Relaxed structures: R-3m TlSbTe2(0001) on Fd-3m Si(111)

6 cells of TlSbTe2(0001) on 8 of Si(111), with [1-100] along [10-1]; the film is strained by −0.3% and −0.3% in the plane and +0.5% along its normal. The learned potential PET-MAD placed the film on the substrate, for up to three pairs of terminations. DFT then relaxed up to 6 Å on each side of the interface, with the rest of the substrate held and the rest of the film rigid, and the same atoms of each slab alone.

The strained slab of R-3m TlSbTe2(0001) alone (18 Sb, 36 Te and 18 Tl atoms), relaxed in r2SCAN+rVV10:
72
Lattice="7.6806 0 0 0 13.3032 0 0 0 38.4" pbc="T T F"
Tl 0.998 2.773 7.742
Tl 1 7.206 7.742
Tl 1.001 11.641 7.742
Te 6.099 2.772 9.619
Te 6.1 7.207 9.618
Te 6.1 11.641 9.618
Te 2.32 0.556 9.658
Te 2.32 4.99 9.658
Te 2.321 9.424 9.657
Sb 7.388 0.555 11.231
Sb 7.388 4.99 11.231
Sb 7.389 9.424 11.231
Sb 3.509 2.773 11.525
Sb 3.51 7.207 11.525
Sb 3.509 11.642 11.525
Te 4.845 0.555 13.107
Te 0.976 2.773 13.108
Te 4.845 4.99 13.108
Te 0.977 7.207 13.108
Te 4.846 9.424 13.107
Te 0.977 11.641 13.108
Tl 2.276 0.553 15.324
Tl 6.116 2.77 15.324
Tl 2.276 4.987 15.324
Tl 6.116 7.205 15.324
Tl 2.276 9.422 15.324
Tl 6.116 11.639 15.324
Te 7.396 0.553 17.496
Te 3.556 2.77 17.496
Te 7.396 4.987 17.496
Te 3.556 7.205 17.496
Te 7.396 9.422 17.496
Te 3.556 11.639 17.496
Sb 4.836 0.553 19.221
Sb 0.996 2.77 19.221
Sb 4.836 4.987 19.221
Sb 0.996 7.205 19.221
Sb 4.836 9.422 19.221
Sb 0.996 11.639 19.221
Te 2.276 0.553 20.945
Te 6.116 2.77 20.945
Te 2.276 4.987 20.945
Te 6.116 7.205 20.945
Te 2.276 9.422 20.945
Te 6.116 11.639 20.945
Tl 7.396 0.553 23.117
Tl 3.556 2.77 23.117
Tl 7.396 4.987 23.117
Tl 3.556 7.205 23.117
Tl 7.396 9.422 23.117
Tl 3.556 11.639 23.117
Te 4.836 0.553 25.29
Te 0.996 2.77 25.29
Te 4.836 4.987 25.29
Te 0.996 7.205 25.29
Te 4.836 9.422 25.29
Te 0.996 11.639 25.29
Sb 6.186 2.769 26.885
Sb 6.186 7.203 26.885
Sb 6.186 11.638 26.885
Sb 2.302 0.558 27.216
Sb 2.302 4.993 27.216
Sb 2.302 9.427 27.216
Te 7.376 0.55 28.779
Te 3.569 2.771 28.827
Te 7.376 4.985 28.779
Te 3.569 7.206 28.827
Te 7.376 9.419 28.779
Te 3.569 11.64 28.827
Tl 0.979 2.769 30.74
Tl 0.979 7.203 30.74
Tl 0.979 11.637 30.74
